Relaxed structures from a DFT study of the Σ3 (112)[1-10] symmetric tilt grain boundary in bcc Mo

They can include metastable forms and reference structures, such as a clean host or a free molecule. Learned potentials proposed many of the starting structures, and made any amorphous part.

One form of the boundary (Mo20), relaxed in r2SCAN:
{"group": "Pmma", "cell": {"a": 25.87, "b": 4.456, "c": 2.729}, "sites": [["Mo", "2c", 0, 0, 0.5], ["Mo", "2f", 0.25, 0.5, 0.8288], ["Mo", "4i", 0.0994, 0, 0.8363], ["Mo", "4i", 0.1975, 0, 0.1677], ["Mo", "4j", 0.0499, 0.5, 0.1679], ["Mo", "4j", 0.1491, 0.5, 0.4975]]}

One form of the boundary (Mo20), relaxed in r2SCAN:
{"group": "Pmma", "cell": {"a": 25.87, "b": 4.456, "c": 2.729}, "sites": [["Mo", "2d", 0, 0.5, 0.5], ["Mo", "2e", 0.25, 0, 0.1712], ["Mo", "4i", 0.0499, 0, 0.8321], ["Mo", "4i", 0.1491, 0, 0.5025], ["Mo", "4j", 0.0994, 0.5, 0.1637], ["Mo", "4j", 0.1975, 0.5, 0.8323]]}

One form of the boundary (Mo20), relaxed in r2SCAN:
{"group": "Pmma", "cell": {"a": 25.87, "b": 4.456, "c": 2.729}, "sites": [["Mo", "2b", 0, 0.5, 0], ["Mo", "2e", 0.25, 0, 0.6712], ["Mo", "4i", 0.0499, 0, 0.3321], ["Mo", "4i", 0.1491, 0, 0.0025], ["Mo", "4j", 0.0994, 0.5, 0.6637], ["Mo", "4j", 0.1975, 0.5, 0.3323]]}

The boundary's supercell (Mo120), relaxed in r2SCAN:
120
Lattice="8.9117 0 0 4.4559 8.186 0 0 0 25.8702" pbc="T T T"
Mo 2.227 0.456 0.616
Mo 6.683 0.456 0.616
Mo 2.227 3.185 0.617
Mo 6.683 3.185 0.616
Mo 6.683 5.914 0.616
Mo 11.139 5.913 0.616
Mo 4.455 2.285 1.895
Mo 8.911 2.285 1.896
Mo 4.455 5.014 1.895
Mo 8.91 5.014 1.896
Mo 4.454 7.742 1.895
Mo 8.911 7.743 1.895
Mo 2.227 1.358 3.179
Mo 6.682 1.359 3.178
Mo 2.226 4.087 3.178
Mo 6.682 4.087 3.178
Mo 6.682 6.816 3.179
Mo 11.138 6.815 3.178
Mo 4.454 0.465 4.426
Mo 8.91 0.465 4.425
Mo 4.454 3.193 4.425
Mo 8.91 3.194 4.425
Mo 4.454 5.922 4.425
Mo 8.91 5.922 4.426
Mo 2.227 2.273 5.792
Mo 6.682 2.274 5.792
Mo 6.682 5.002 5.792
Mo 11.138 5.002 5.792
Mo 6.682 7.731 5.792
Mo 11.138 7.731 5.792
Mo 4.455 0.471 7.158
Mo 8.91 0.471 7.159
Mo 4.455 3.199 7.158
Mo 8.911 3.2 7.159
Mo 4.454 5.928 7.159
Mo 8.911 5.929 7.158
Mo 2.228 1.365 8.405
Mo 6.682 1.365 8.405
Mo 6.683 4.094 8.405
Mo 11.139 4.094 8.405
Mo 6.683 6.823 8.405
Mo 11.139 6.823 8.405
Mo 4.456 2.293 9.689
Mo 8.911 2.293 9.688
Mo 4.455 5.022 9.688
Mo 8.911 5.022 9.687
Mo 4.455 7.75 9.688
Mo 8.911 7.75 9.688
Mo 2.228 0.465 10.967
Mo 6.684 0.465 10.967
Mo 2.228 3.194 10.967
Mo 6.684 3.194 10.967
Mo 6.684 5.923 10.967
Mo 11.14 5.922 10.967
Mo 4.456 1.369 12.259
Mo 8.912 1.369 12.259
Mo 4.457 4.098 12.259
Mo 8.912 4.097 12.258
Mo 4.456 6.826 12.259
Mo 8.912 6.826 12.259
Mo 2.229 2.273 13.551
Mo 6.685 2.272 13.551
Mo 6.685 5.001 13.551
Mo 11.141 5.001 13.552
Mo 6.685 7.73 13.551
Mo 11.141 7.73 13.551
Mo 4.457 0.443 14.83
Mo 8.913 0.444 14.83
Mo 4.457 3.172 14.831
Mo 8.913 3.172 14.83
Mo 4.457 5.901 14.831
Mo 8.913 5.901 14.83
Mo 2.229 1.371 16.114
Mo 6.685 1.37 16.114
Mo 6.686 4.099 16.113
Mo 11.141 4.099 16.114
Mo 6.685 6.827 16.113
Mo 11.141 6.828 16.114
Mo 4.458 2.264 17.361
Mo 8.913 2.264 17.36
Mo 4.457 4.992 17.36
Mo 8.913 4.993 17.36
Mo 4.458 7.721 17.36
Mo 8.913 7.721 17.361
Mo 2.23 0.455 18.727
Mo 6.686 0.455 18.727
Mo 2.229 3.184 18.727
Mo 6.685 3.183 18.727
Mo 6.685 5.912 18.727
Mo 11.141 5.913 18.727
Mo 4.457 2.257 20.093
Mo 8.913 2.258 20.094
Mo 4.457 4.986 20.094
Mo 8.913 4.986 20.093
Mo 4.457 7.715 20.094
Mo 8.913 7.715 20.093
Mo 2.229 1.363 21.34
Mo 6.685 1.363 21.34
Mo 2.229 4.092 21.34
Mo 6.685 4.092 21.34
Mo 6.685 6.821 21.34
Mo 11.14 6.821 21.34
Mo 4.456 0.436 22.623
Mo 8.912 0.436 22.623
Mo 4.456 3.164 22.622
Mo 8.912 3.164 22.623
Mo 4.456 5.893 22.623
Mo 8.912 5.893 22.624
Mo 2.228 2.264 23.902
Mo 6.684 2.263 23.902
Mo 6.684 4.992 23.902
Mo 11.14 4.992 23.902
Mo 6.684 7.721 23.902
Mo 11.14 7.721 23.902
Mo 4.455 1.36 25.194
Mo 8.911 1.36 25.194
Mo 4.456 4.089 25.194
Mo 8.911 4.088 25.195
Mo 4.455 6.817 25.194
Mo 8.911 6.817 25.194

The cleaved cell (Mo20), relaxed in r2SCAN:
20
Lattice="4.4559 0 0 0 2.7287 0 0 0 38.8702" pbc="T T F"
Mo 4.454 0.472 7.363
Mo 2.226 1.394 8.438
Mo 4.454 2.379 9.73
Mo 2.226 0.538 11.011
Mo 4.454 1.446 12.342
Mo 2.226 2.333 13.611
Mo 4.454 0.532 14.894
Mo 2.226 1.447 16.172
Mo 4.454 2.361 17.452
Mo 2.226 0.507 18.781
Mo 4.454 2.205 20.143
Mo 2.226 1.323 21.393
Mo 4.454 0.391 22.696
Mo 2.226 2.221 23.966
Mo 4.454 1.295 25.263
Mo 2.226 0.403 26.528
Mo 4.454 2.23 27.859
Mo 2.226 1.344 29.14
Mo 4.454 0.362 30.427
Mo 2.226 2.166 31.508
